Relaxed structures: I4/m Hf5Te4(110) on Pnma Ca2Ge(001)

4 cells of Hf5Te4(110) on 3 of Ca2Ge(001), with [001] along [100]; the film is strained by +0.9% and −4.1% in the plane and +1.2% along its normal. The learned potential PET-MAD placed the film on the substrate, for up to three pairs of terminations. DFT then relaxed up to 6 Å on each side of the interface, with the rest of the substrate held and the rest of the film rigid, and the same atoms of each slab alone.

The interface (60 Ca, 30 Ge, 40 Hf and 32 Te atoms), relaxed in r2SCAN+rVV10:
162
Lattice="0 7.6155 0 -14.4684 0 0 0 0 50.4" pbc="T T F"
Ca -10.851 3.532 7.363
Ca -6.029 3.532 7.363
Ca -1.206 3.532 7.363
Ge -13.266 1.95 8.022
Ge -8.443 1.95 8.022
Ge -3.62 1.95 8.022
Ca -13.272 6.615 8.021
Ca -8.449 6.615 8.021
Ca -3.626 6.615 8.021
Ca -10.854 1.082 9.524
Ca -6.031 1.082 9.524
Ca -1.208 1.082 9.524
Ge -10.86 5.694 9.647
Ge -6.037 5.694 9.647
Ge -1.214 5.694 9.647
Ca -13.264 3.701 10.413
Ca -8.441 3.701 10.413
Ca -3.619 3.701 10.413
Ca -13.26 7.516 11.692
Ca -8.437 7.516 11.692
Ca -3.615 7.516 11.692
Ge -10.851 1.931 12.372
Ge -6.029 1.931 12.372
Ge -1.206 1.931 12.372
Ca -10.851 4.983 12.613
Ca -6.029 4.983 12.613
Ca -1.206 4.983 12.613
Ca -13.263 2.633 13.986
Ca -8.44 2.633 13.986
Ca -3.617 2.633 13.986
Ge -13.263 5.685 14.227
Ge -8.44 5.685 14.227
Ge -3.617 5.685 14.227
Ca -10.851 0.141 14.904
Ca -6.029 0.141 14.904
Ca -1.206 0.141 14.904
Ca -10.851 3.948 16.194
Ca -6.029 3.948 16.194
Ca -1.206 3.948 16.194
Ge -13.263 1.877 16.871
Ge -8.44 1.877 16.871
Ge -3.617 1.877 16.871
Ca -13.263 6.441 17.112
Ca -8.44 6.441 17.112
Ca -3.617 6.441 17.112
Ca -10.851 1.175 18.485
Ca -6.029 1.175 18.485
Ca -1.206 1.175 18.485
Ge -10.851 5.738 18.726
Ge -6.029 5.738 18.726
Ge -1.206 5.738 18.726
Ca -13.263 3.667 19.403
Ca -8.44 3.667 19.403
Ca -3.617 3.667 19.403
Ca -13.263 7.475 20.693
Ca -8.44 7.475 20.693
Ca -3.617 7.475 20.693
Ge -10.851 1.931 21.37
Ge -6.029 1.931 21.37
Ge -1.206 1.931 21.37
Ca -10.851 4.983 21.611
Ca -6.029 4.983 21.611
Ca -1.206 4.983 21.611
Ca -13.263 2.633 22.984
Ca -8.44 2.633 22.984
Ca -3.617 2.633 22.984
Ge -13.263 5.685 23.225
Ge -8.44 5.685 23.225
Ge -3.617 5.685 23.225
Ca -10.877 0.145 23.881
Ca -5.982 0.115 23.919
Ca -1.209 0.158 23.909
Ca -1.189 3.833 25.139
Ca -6.033 3.876 25.089
Ca -10.823 3.961 25.212
Ge -3.537 1.732 25.723
Ge -13.275 1.843 25.833
Ge -8.392 1.911 25.922
Ca -3.549 6.46 26.056
Ca -13.323 6.54 26.187
Ca -8.385 6.526 26.165
Ge -5.862 5.579 27.487
Ca -5.898 0.986 27.602
Ca -10.818 1.284 27.576
Ge -1.339 5.541 27.744
Ge -10.825 5.634 27.827
Ca -1.305 0.89 27.9
Ca -3.588 3.61 27.87
Ca -13.429 3.768 28.084
Ca -8.26 3.897 28.363
Hf -3.656 5.933 30.002
Te -12.92 1.526 30.186
Te -5.688 3.589 30.262
Hf -10.969 6.907 30.276
Te -6.056 7.324 30.458
Hf -3.814 1.431 30.613
Hf -11.053 3.787 30.555
Te -13.353 5.491 30.555
Te -9.129 1.604 30.867
Te -1.877 3.535 30.905
Te -8.859 5.396 31.211
Te -1.64 7.424 31.179
Hf -6.563 1.695 32.488
Hf -13.778 3.427 32.466
Hf -6.438 5.381 32.542
Hf -13.71 7.416 32.584
Hf -11.414 1.612 32.857
Hf -4.169 3.525 32.883
Hf -11.39 5.417 32.939
Hf -4.155 7.336 32.913
Hf -1.857 5.375 33.233
Hf -1.854 1.712 33.287
Hf -9.092 3.43 33.274
Hf -9.077 7.419 33.257
Te -6.604 3.517 34.732
Te -13.845 5.402 34.671
Te -6.602 7.351 34.671
Te -13.846 1.65 34.756
Te -9.641 1.63 35.442
Hf -4.559 1.625 35.361
Hf -11.793 3.529 35.361
Te -2.406 3.534 35.442
Te -9.641 5.437 35.442
Hf -4.559 5.433 35.361
Hf -11.793 7.336 35.361
Te -2.406 7.341 35.442
Te -5.875 1.62 37.945
Te -13.109 3.524 37.945
Te -5.875 5.428 37.945
Te -13.109 7.332 37.945
Hf -10.96 1.621 38.028
Hf -3.725 3.525 38.028
Hf -10.96 5.429 38.028
Hf -3.725 7.333 38.028
Te -1.706 1.612 38.716
Te -8.94 3.515 38.716
Te -1.706 5.419 38.716
Te -8.94 7.323 38.716
Hf -13.677 1.619 40.125
Hf -6.442 3.523 40.125
Hf -13.677 5.426 40.125
Hf -6.442 7.33 40.125
Hf -4.136 1.618 40.469
Hf -11.37 3.522 40.469
Hf -4.136 5.426 40.469
Hf -11.37 7.33 40.469
Hf -9.047 1.615 40.93
Hf -1.813 3.519 40.93
Hf -9.047 5.423 40.93
Hf -1.813 7.327 40.93
Te -6.59 1.616 42.389
Te -13.824 3.52 42.389
Te -6.59 5.424 42.389
Te -13.824 7.328 42.389
Hf -11.745 1.617 42.701
Hf -4.51 3.521 42.701
Hf -11.745 5.425 42.701
Hf -4.51 7.329 42.701
Te -2.429 1.617 43.091
Te -9.663 3.521 43.091
Te -2.429 5.425 43.091
Te -9.663 7.329 43.091

The strained slab of I4/m Hf5Te4(110) alone (40 Hf and 32 Te atoms), relaxed in r2SCAN+rVV10:
72
Lattice="0 7.6155 0 -14.4684 0 0 0 0 25.92" pbc="T T F"
Te -13.045 1.653 6.561
Te -5.81 3.557 6.561
Te -13.045 5.461 6.561
Te -5.811 7.364 6.561
Hf -3.719 1.652 6.96
Hf -10.953 3.557 6.96
Hf -3.719 5.462 6.959
Hf -10.953 7.365 6.96
Te -8.895 1.653 7.278
Te -1.662 3.557 7.278
Te -8.895 5.461 7.278
Te -1.661 7.365 7.278
Hf -6.467 1.653 8.736
Hf -13.701 3.556 8.736
Hf -6.467 5.46 8.736
Hf -13.701 7.364 8.736
Hf -11.338 1.653 9.184
Hf -4.104 3.557 9.184
Hf -11.338 5.46 9.184
Hf -4.104 7.364 9.184
Hf -1.788 1.654 9.511
Hf -9.022 3.557 9.511
Hf -1.787 5.461 9.511
Hf -9.022 7.365 9.511
Te -13.788 1.652 10.931
Te -6.553 3.556 10.931
Te -13.788 5.459 10.931
Te -6.553 7.363 10.931
Hf -4.516 1.651 11.619
Hf -11.75 3.555 11.619
Hf -4.516 5.459 11.619
Hf -11.75 7.362 11.619
Te -9.598 1.656 11.7
Te -2.363 3.559 11.7
Te -9.598 5.463 11.7
Te -2.363 7.367 11.7
Te -5.832 1.646 14.203
Te -13.066 3.55 14.203
Te -5.832 5.454 14.203
Te -13.066 7.358 14.203
Hf -10.917 1.647 14.286
Hf -3.682 3.551 14.286
Hf -10.917 5.455 14.286
Hf -3.682 7.359 14.286
Te -1.663 1.638 14.974
Te -8.897 3.542 14.974
Te -1.663 5.445 14.974
Te -8.897 7.349 14.974
Hf -13.633 1.645 16.383
Hf -6.399 3.549 16.383
Hf -13.633 5.453 16.383
Hf -6.399 7.356 16.383
Hf -4.093 1.644 16.727
Hf -11.327 3.548 16.727
Hf -4.093 5.452 16.727
Hf -11.327 7.356 16.727
Hf -9.004 1.641 17.188
Hf -1.77 3.545 17.188
Hf -9.004 5.449 17.188
Hf -1.77 7.353 17.188
Te -6.547 1.642 18.647
Te -13.781 3.546 18.647
Te -6.547 5.45 18.647
Te -13.781 7.354 18.647
Hf -11.702 1.643 18.959
Hf -4.468 3.547 18.959
Hf -11.702 5.451 18.959
Hf -4.468 7.355 18.959
Te -2.386 1.643 19.349
Te -9.62 3.547 19.349
Te -2.386 5.451 19.349
Te -9.62 7.355 19.349
